Relaxed surfaces of GdGa18B5N24 (P1)

Miller indices refer to the conventional cell with roughly a = 7.4 Å, b = 9.5 Å, c = 10.7 Å, alpha = 88.3°, beta = 109.0°, gamma = 49.2°. A slab's termination, or an adsorbate's site, needn't be the most stable one. Unless it was free, the lattice is the bulk crystal's, which may come from another functional.

A (11-2) slab (15 B, 54 Ga, 3 Gd and 72 N atoms, net moment 21 μB), relaxed in r2SCAN with the first 48 atoms held:
144
Lattice="7.3135 0 0 -1.5858 15.0134 0 0 0 28.4114" pbc="T T F"
N 3.696 0.694 12.397
Ga 0.783 2.638 12.382
Ga 1.243 5.743 12.443
N 6.944 1.116 12.461
Ga 5.166 1.876 12.465
N 2.932 4.812 12.486
N 2.436 12.227 12.538
N -0.205 4.354 12.56
Ga 4.248 6.254 12.586
N 6.247 8.389 12.587
Ga 4.534 9.273 12.608
Gd 0.501 9.864 12.619
Ga 0.597 13.114 12.646
B 3.743 13.224 12.616
N 3.315 7.897 12.819
N -0.814 11.683 12.857
N 4.178 13.726 13.86
N 5.128 3.127 13.992
B 6.256 4.317 13.956
Ga 5.617 14.971 13.967
Ga 2.82 0.717 14.059
N 1.822 2.394 14.123
Ga 3.27 3.749 14.056
N 1.054 6.652 14.119
N 4.534 10.5 14.141
N 0.081 14.246 14.07
N 5.483 5.764 14.208
Ga -0.707 7.352 14.17
B 5.733 11.482 14.164
Ga 2.71 11.23 14.267
Ga 2.358 8.007 14.404
N 1.448 9.695 14.647
B 0.661 2.536 15.024
N 0.043 3.923 15.145
N -1.088 11.917 15.421
N 7.171 1.301 15.474
Ga 1.341 5.44 15.53
N 4.012 0.577 15.581
Ga 5.329 1.968 15.553
N 2.137 12.402 15.622
Ga 0.351 13.109 15.587
Ga 3.316 13.874 15.565
N 3.071 4.699 15.703
N -0.733 8.604 15.715
Ga 4.372 6.082 15.827
Ga 4.722 9.361 15.755
B 0.545 9.568 15.841
N 3.395 7.777 16.029
Gd 3.386 0.49 7.644
N 0.87 6.702 7.579
N 4.049 10.45 7.778
N 0.271 13.995 7.801
N 5.173 5.784 7.86
Ga 6.42 7.133 7.887
N 0.873 9.925 7.928
N 5.011 3.174 7.975
Ga 1.719 8.233 8.02
N 4.485 13.66 8.037
Ga 2.323 11.053 8.069
Ga 5.143 11.906 8.103
Ga -1.354 14.803 8.113
N 1.978 2.061 8.227
Ga 3.179 3.483 8.154
B 5.761 4.448 8.261
B -0.222 9.999 8.88
N 6.248 8.734 9.134
N -0.412 4.342 9.174
Ga 1.03 5.549 9.152
Ga 4.033 6.233 9.335
Ga 4.41 9.322 9.319
N -0.059 1.108 9.449
N 2.767 4.837 9.351
N 3.067 7.926 9.406
N -0.723 11.408 9.377
Ga 0.507 13.013 9.411
B 1.195 2.029 9.48
Ga 5.466 1.975 9.482
N 2.243 12.263 9.496
Ga 3.48 13.72 9.695
N 4.093 0.359 9.829
B 1.978 8.099 10.502
N 1.668 2.5 10.74
N 1.06 6.884 10.773
N 1.549 9.433 10.76
Ga 3.105 3.701 10.923
Ga 6.108 4.497 10.918
N 5.19 6.213 10.901
Ga -0.767 7.582 10.872
Ga 2.602 11.032 10.945
N 4.903 3.022 10.955
N 4.346 10.296 10.984
N 0.423 14.214 11.017
B 3.271 0.218 11.12
Ga -1.426 14.977 11.085
Ga 5.566 11.708 11.157
N 4.559 13.407 11.295
N 0.888 10.072 17.108
N 4.171 10.498 17.15
Ga 5.312 12.042 17.067
Ga 0.066 0.15 17.155
Ga 2.373 11.253 17.151
N 4.349 13.777 17.209
N 0.157 14.235 17.157
Ga 3.019 0.695 17.251
N 5.066 2.772 17.275
Ga 3.338 3.646 17.298
N 1.306 6.614 17.288
Ga -0.532 7.487 17.331
B 2.592 7.586 17.318
Gd 6.804 4.079 17.363
N 2.021 2.348 17.507
N 5.397 5.997 17.454
N 3.087 8.081 18.558
N 2.314 12.588 18.613
B 3.457 13.74 18.623
Ga 4.476 9.386 18.737
N 4.309 0.163 18.832
B 4.776 5.638 18.758
Ga 0.013 10.171 18.821
N -0.977 11.835 18.771
Ga 0.474 13.167 18.771
N -0.08 1.051 18.901
Ga 5.466 1.712 18.91
N 3.46 4.901 18.896
N 6.246 8.547 18.891
Ga 1.67 5.666 19.179
Ga 1.242 2.417 19.282
N 0.45 4.166 19.498
B 5.105 11.976 19.638
N 4.465 13.33 19.771
N 5.683 5.621 19.926
B 6.39 4.291 20.027
Ga 1.938 8.449 20.008
Ga -0.622 7.154 20.122
N 4.398 10.803 20.053
Ga 2.636 11.372 20.055
Ga -1.516 14.566 20.07
N 5.56 3.133 20.231
Ga 3.055 0.441 20.279
Ga 3.768 3.541 20.287
N 1.286 10.146 20.252
N 0.233 14.114 20.424
N 1.15 6.894 20.54
N 2.577 2.197 20.629

A (11-2) slab (15 B, 54 Ga, 3 Gd and 72 N atoms, net moment 21 μB), relaxed in r2SCAN with the first 48 atoms held:
144
Lattice="7.3135 0 0 -1.5858 15.0134 0 0 0 28.4548" pbc="T T F"
N -0.364 4.326 12.382
Ga 1.076 5.571 12.489
N 6.315 8.741 12.515
B 0.128 9.93 12.479
N 2.854 4.846 12.592
Ga 4.007 6.33 12.581
N 3.008 8.008 12.646
Ga 4.457 9.363 12.579
N 2.24 12.265 12.642
N -0.008 1.1 12.663
B 1.191 2.082 12.686
N -0.644 11.378 12.73
Ga 0.48 12.965 12.692
Ga 5.483 1.83 12.789
Ga 3.545 13.621 12.926
N 4.22 0.295 13.17
B 1.848 8.15 13.547
N 1.229 9.536 13.667
N 1.684 2.517 13.944
N 1.044 6.915 13.997
N 4.909 3.002 14.144
Ga 3.124 3.709 14.109
Ga 6.088 4.474 14.087
N 5.199 6.19 14.103
Ga -0.798 7.581 14.076
Ga 2.528 11.053 14.052
N 4.258 10.313 14.225
N 0.454 14.218 14.238
Ga 5.558 11.696 14.349
Ga -1.406 14.974 14.277
B 3.317 0.168 14.363
N 4.582 13.391 14.552
N 3.696 0.694 15.612
Ga 0.783 2.638 15.597
N 6.944 1.116 15.676
Ga 5.166 1.876 15.68
N 2.932 4.812 15.701
Ga 1.243 5.743 15.658
N -0.205 4.354 15.774
Ga 4.248 6.254 15.801
N 6.247 8.389 15.802
Ga 4.534 9.273 15.823
Gd 0.501 9.864 15.834
N 2.436 12.227 15.753
B 3.743 13.224 15.831
Ga 0.597 13.114 15.86
N 3.315 7.897 16.034
N -0.814 11.683 16.072
N 4.166 10.37 7.705
N 5.174 2.875 7.776
Ga 2.415 10.86 7.95
N 0.945 6.955 8.034
N 1.153 9.536 7.979
N 4.368 13.565 8.001
N 0.239 14.471 7.999
Ga -1.561 14.777 8.142
Ga 3.455 3.407 8.231
Ga 6.445 7.265 8.183
Ga 5.085 11.852 8.152
B 2.755 0.506 8.345
N 5.168 5.934 8.341
B 1.698 8.183 8.343
Ga 6.075 4.326 8.418
N 2.392 1.927 8.528
B 3.101 13.708 8.672
N 4.108 0.077 8.876
N 2.276 12.472 9.104
Ga 5.338 1.633 9.19
N 2.823 8.038 9.281
Ga 4.265 9.243 9.286
Ga 0.473 13.112 9.35
N 6.031 8.6 9.419
Ga -0.009 9.991 9.415
N -0.835 11.728 9.406
N 3.147 4.831 9.507
Ga 1.363 5.722 9.478
N 7.033 0.948 9.56
B 4.36 5.86 9.598
Ga 0.974 2.367 9.731
N 0.018 4.068 9.822
N 4.833 6.3 10.87
N 5.189 2.844 11.033
N 0.798 6.737 11.003
Ga 6.325 7.479 10.992
Ga 1.984 8.246 10.967
N 4.132 10.404 10.96
Ga 2.441 11.304 10.994
Gd 3.318 0.536 11.102
B 6.472 3.855 11.142
N 0.968 9.956 11.122
Ga 5.464 11.822 11.142
N 0.201 13.992 11.076
Ga 3.343 3.726 11.173
Ga -1.539 14.867 11.162
N 1.929 2.302 11.413
N 4.568 13.481 11.373
B 6.234 4.335 17.148
N 4.082 13.751 17.087
Ga 2.773 0.738 17.244
N 5.138 3.136 17.181
Ga 5.569 14.96 17.185
N 1.805 2.439 17.332
Ga 3.3 3.776 17.278
N 5.489 5.742 17.33
N 1.075 6.655 17.344
Ga -0.714 7.309 17.348
N 0.059 14.23 17.3
N 4.536 10.496 17.371
B 5.743 11.454 17.383
Ga 2.734 11.28 17.516
Ga 2.389 8.015 17.592
N 1.5 9.709 17.866
B 0.649 2.588 18.265
N 0.026 3.954 18.433
N 7.124 1.362 18.651
Ga 1.347 5.383 18.734
N -1.076 11.862 18.654
N 3.927 0.689 18.808
Ga 5.304 2.073 18.836
N -0.752 8.611 18.801
Ga 3.165 13.941 18.829
N 3.158 4.762 18.929
Ga 0.311 13.122 18.921
B 0.512 9.452 18.994
N 2.082 12.326 19.001
Ga 4.687 5.958 19.132
Ga 4.807 9.411 19.102
N 3.588 7.766 19.21
B 2.545 7.348 19.99
Ga 4.978 12.117 20.049
Ga 0.022 0.028 20.093
Ga 2.628 0.908 20.252
Ga 2.281 10.76 20.26
N 4.379 13.859 20.273
Ga 3.325 3.518 20.381
N 1.488 6.61 20.358
Ga -0.201 7.562 20.402
N 0.857 9.567 20.364
N 0.11 14.342 20.409
N 5.086 2.965 20.502
N 5.984 6.055 20.496
N 4.119 10.537 20.459
N 1.799 2.544 20.712
Gd -0.376 3.997 20.808

A (012) slab (15 B, 54 Ga, 3 Gd and 72 N atoms, net moment 21 μB), relaxed in r2SCAN with the first 48 atoms held:
144
Lattice="7.4119 0 0 -1.3659 14.641 0 0 0 28.7074" pbc="T T F"
N 0.262 9.064 12.438
Ga 3.551 6.874 12.491
N 4.43 5.148 12.567
Ga 6.645 7.505 12.616
N 4.867 8.214 12.574
N 4.235 12.178 12.625
N 5.619 0.76 12.714
B 0.21 3.194 12.743
Ga 3.149 3.727 12.652
N 1.314 4.403 12.664
Ga 2.649 10.83 12.733
Ga 3.197 13.819 12.652
N 0.795 11.534 12.793
Ga 7.383 0.125 12.864
B -0.126 10.305 13.005
N 1.085 1.814 13.074
N 2.377 7.197 13.921
N 6.573 3.36 13.989
Ga 5.577 5.061 14.12
N 6.184 10.429 14.057
N 2.124 14.066 14.144
Ga 5.215 1.894 14.206
Ga 1.289 5.676 14.173
N -0.495 6.389 14.155
B 1.959 1.88 14.318
N 3.308 2.623 14.263
Ga 4.74 9.032 14.274
Ga 5.234 12.127 14.318
Ga 0.754 12.83 14.267
N -1.001 13.622 14.317
N 2.9 9.719 14.387
B 2.045 8.379 14.608
N 1.311 1.589 15.612
N 4.472 5.462 15.634
Ga 0.191 3.294 15.689
N 1.049 8.36 15.733
Ga 0.01 0.104 15.822
N 5.677 0.92 15.805
Ga 3.366 3.919 15.811
N 1.577 4.606 15.759
Ga 3.072 14.049 15.795
Ga -0.557 7.137 15.881
Ga 2.866 11.012 15.899
N 1.136 11.859 15.888
N 5.049 8.019 16.023
N 4.272 12.348 16.045
Gd -0.213 10.189 16.058
B 4.134 6.674 16.27
N 6.738 6.233 7.845
N 5.57 10.45 7.834
N 6.121 13.55 7.848
N 2.936 0.128 8.066
N 3.033 2.519 8.131
Ga 5.551 4.864 8.147
Ga 4.277 9.183 8.084
N 2.5 9.666 8.095
Ga 4.947 12.179 8.067
Ga 0.521 13.278 8.129
Ga 4.664 1.612 8.236
Ga 1.105 5.876 8.182
N 5.933 3.063 8.34
B 2.219 1.342 8.352
N 2.407 7.17 8.393
B 1.753 8.521 8.486
N 0.993 1.391 9.25
Ga -0.568 10.425 9.249
N 3.5 12.628 9.156
N 0.463 8.724 9.311
Ga 0.067 3.042 9.439
Ga 6.462 7.358 9.377
Ga 2.457 11.078 9.376
N 0.707 11.818 9.357
Ga 5.773 14.575 9.36
Ga 3.108 3.824 9.46
N 1.313 4.486 9.463
N 4.227 5.399 9.482
B 3.446 6.862 9.563
N 4.635 7.999 9.555
N 5.331 0.467 9.715
B 3.145 13.805 9.877
N 2.526 6.941 10.909
N 5.725 10.912 10.882
Ga 1.482 8.644 11.019
Ga 4.595 9.363 11.024
N 2.793 10.033 11.043
N 2.16 13.783 11.029
Gd 2.252 1.046 11.092
Ga 5.365 1.858 11.147
N 3.64 2.756 11.088
Ga 5.553 4.917 11.052
Ga 1.152 5.54 11.061
N -0.575 6.372 11.064
Ga 0.577 12.564 11.11
N -1.189 13.468 11.309
N 6.748 3.203 11.352
B 5.359 12.125 11.514
N 6.529 3.632 17.236
Ga 2.345 1.479 17.259
Ga 5.454 2.098 17.275
N 3.688 2.798 17.34
N 1.873 14.379 17.35
Ga 1.484 5.428 17.438
N 3.067 6.755 17.366
Ga 1.994 8.392 17.392
B 5.113 12.369 17.431
Ga 0.619 12.935 17.357
N -1.221 13.593 17.422
N 3.061 9.975 17.509
N -0.36 6.117 17.615
Ga 4.826 9.289 17.576
B 6.178 4.866 17.839
N 5.968 11.013 17.826
N 5.742 0.935 18.817
N 1.228 1.783 18.793
N 3.984 12.532 18.77
Ga 3.068 14.216 18.812
Ga 0.106 0.263 18.897
N 5.085 4.995 18.929
N 0.922 8.644 18.944
Ga 3.608 3.674 18.993
Ga 4.064 6.66 19.035
Ga 2.627 11.064 19.05
N 5.225 8.197 19.142
B -0.566 11.095 19.088
N 0.765 11.893 19.072
N 1.778 4.279 19.153
Ga -0.437 7.382 19.152
B 0.89 3.032 19.417
Ga 5.889 2.065 20.249
Ga 5.208 12.504 20.239
N -0.171 3.275 20.439
Ga 1.507 5.661 20.449
Ga 2.168 8.481 20.352
Ga 4.89 9.602 20.363
N 6.222 10.892 20.393
Ga 0.57 13.338 20.392
N 2.007 14.539 20.482
B 3.496 1.234 20.61
N 4.02 2.49 20.626
N 2.994 6.76 20.633
N 3.115 10.061 20.643
N -1.151 13.973 20.614
N -0.144 6.401 20.802
Gd 5.833 4.909 21.102

A (120) slab (15 B, 54 Ga, 3 Gd and 72 N atoms, net moment 21 μB), relaxed in r2SCAN with the first 48 atoms held:
144
Lattice="10.8666 0 0 5.193 9.9404 0 0 0 28.9809" pbc="T T F"
N 7.943 7.952 12.46
Ga 6.145 7.409 12.637
N 2.613 3.088 12.751
Ga 2.632 5.003 12.809
N 6.188 5.504 12.786
N 13.909 7.819 12.817
Ga 7.91 9.796 12.807
N 0.887 0.518 12.858
Ga 11.645 2.468 12.95
N 11.628 5.391 13.045
Ga 13.52 9.807 12.998
N 6.417 0.646 13.13
Ga 7.998 5.037 13.095
Gd 11.658 7.534 13.248
N 7.83 2.967 13.265
B 6.478 2.258 13.457
B 3.854 7.197 13.945
N 5.387 2.896 14.083
Ga 3.549 2.398 14.296
N 3.603 5.731 14.347
N 5.105 7.881 14.329
N 3.583 0.514 14.389
Ga 5.385 4.78 14.37
Ga 5.218 9.857 14.472
N 9.066 0.46 14.633
Ga 5.371 0.048 14.745
Ga 10.754 4.823 14.664
N 8.973 5.709 14.717
Ga 8.951 2.355 14.761
N 10.865 2.89 14.85
N 10.31 7.995 14.983
B 8.994 7.275 15.067
N 7.871 7.894 15.645
N 2.506 2.951 15.879
Ga 6.109 7.294 15.898
N 0.974 0.689 16.004
B 11.868 2.328 16.047
Ga 2.65 4.954 15.978
N 6.197 5.418 15.992
Ga 7.936 9.752 15.968
N 7.81 2.935 16.25
N 11.683 5.471 16.184
Ga 13.343 9.774 16.207
N 6.398 0.718 16.284
Ga 8.009 4.946 16.252
N 13.196 7.932 16.298
Ga 11.44 7.345 16.41
B 6.473 2.248 16.521
N 5.651 3.23 7.623
Gd 8.208 2.701 7.904
N 3.72 0.714 8.002
N 5.05 8.27 8.04
Ga 4.007 2.496 8.146
N 3.434 5.61 8.129
N 8.666 0.63 8.185
Ga 5.193 4.923 8.151
Ga 10.453 0.133 8.267
N 10.771 2.969 8.417
N 9.018 5.791 8.486
Ga 14.357 7.41 8.489
N 10.443 7.966 8.517
Ga 10.445 9.809 8.498
Ga 10.596 4.797 8.557
B 9.089 7.303 8.694
B 11.878 2.371 9.146
N 7.958 8.036 9.226
Ga 6.151 7.55 9.431
Ga 7.88 9.919 9.431
N 0.889 0.862 9.516
N 2.403 2.996 9.452
N 6.145 5.666 9.629
Ga 13.412 4.942 9.655
Ga 8.055 0.01 9.866
Ga 7.928 5.136 9.924
N 11.641 5.524 9.944
N 6.282 0.84 9.972
Ga 11.502 7.399 9.962
N 7.644 3.104 10.096
N 13.382 7.997 10.131
B 6.306 2.408 10.253
N 5.175 3.052 10.828
Ga 3.391 2.427 11.081
N 5.047 8.022 11.134
Ga 10.847 0.073 11.198
N 3.48 0.556 11.208
Ga 5.264 4.924 11.168
N 3.503 5.769 11.262
B 14.413 7.406 11.296
N 9.013 0.601 11.421
Ga 5.289 0.063 11.466
Ga 8.777 2.478 11.522
Ga 10.665 4.911 11.464
N 8.921 5.789 11.549
N 10.342 8.002 11.517
N 10.492 3.1 11.669
B 9.006 7.317 11.759
N 5.413 2.825 17.306
Ga 3.556 2.318 17.399
Ga 5.392 4.68 17.524
N 5.328 7.942 17.525
N 3.637 0.414 17.611
N 11.338 2.734 17.59
N 3.586 5.364 17.619
Ga 14.369 7.326 17.618
Ga 5.293 9.876 17.563
Ga 10.992 4.683 17.703
Ga 10.647 9.889 17.819
N 9.08 0.318 17.879
Gd 9.097 2.471 18.004
N 9.109 5.483 17.976
N 10.53 7.835 18.096
B 9.185 7.089 18.3
B 11.92 2.207 19.022
Ga 6.282 7.192 19.048
N 8.103 7.713 18.96
N 1.032 0.577 19.186
N 2.543 2.803 19.179
Ga 2.728 4.747 19.228
N 6.331 5.289 19.179
Ga 7.964 9.607 19.155
N 11.825 5.379 19.31
Ga 11.791 7.234 19.484
N 13.622 7.763 19.522
Ga 8.089 4.847 19.616
Ga 13.471 9.687 19.579
N 6.469 0.598 19.734
N 7.846 2.849 20.022
B 6.537 2.125 20.129
N 10.843 2.745 20.129
B 3.865 7.063 20.331
Ga 3.702 2.013 20.428
N 5.157 7.733 20.499
Ga 5.201 9.571 20.537
Ga 10.82 4.492 20.556
Ga 5.235 4.65 20.552
N 3.692 5.642 20.634
N 5.38 2.798 20.674
Ga 10.407 9.535 20.824
N 3.514 0.246 20.86
Ga 9.303 2.013 20.903
N 9.283 5.488 21.083
B 9.831 6.724 21.14
N 10.722 7.723 21.1
N 9.246 0.239 21.199
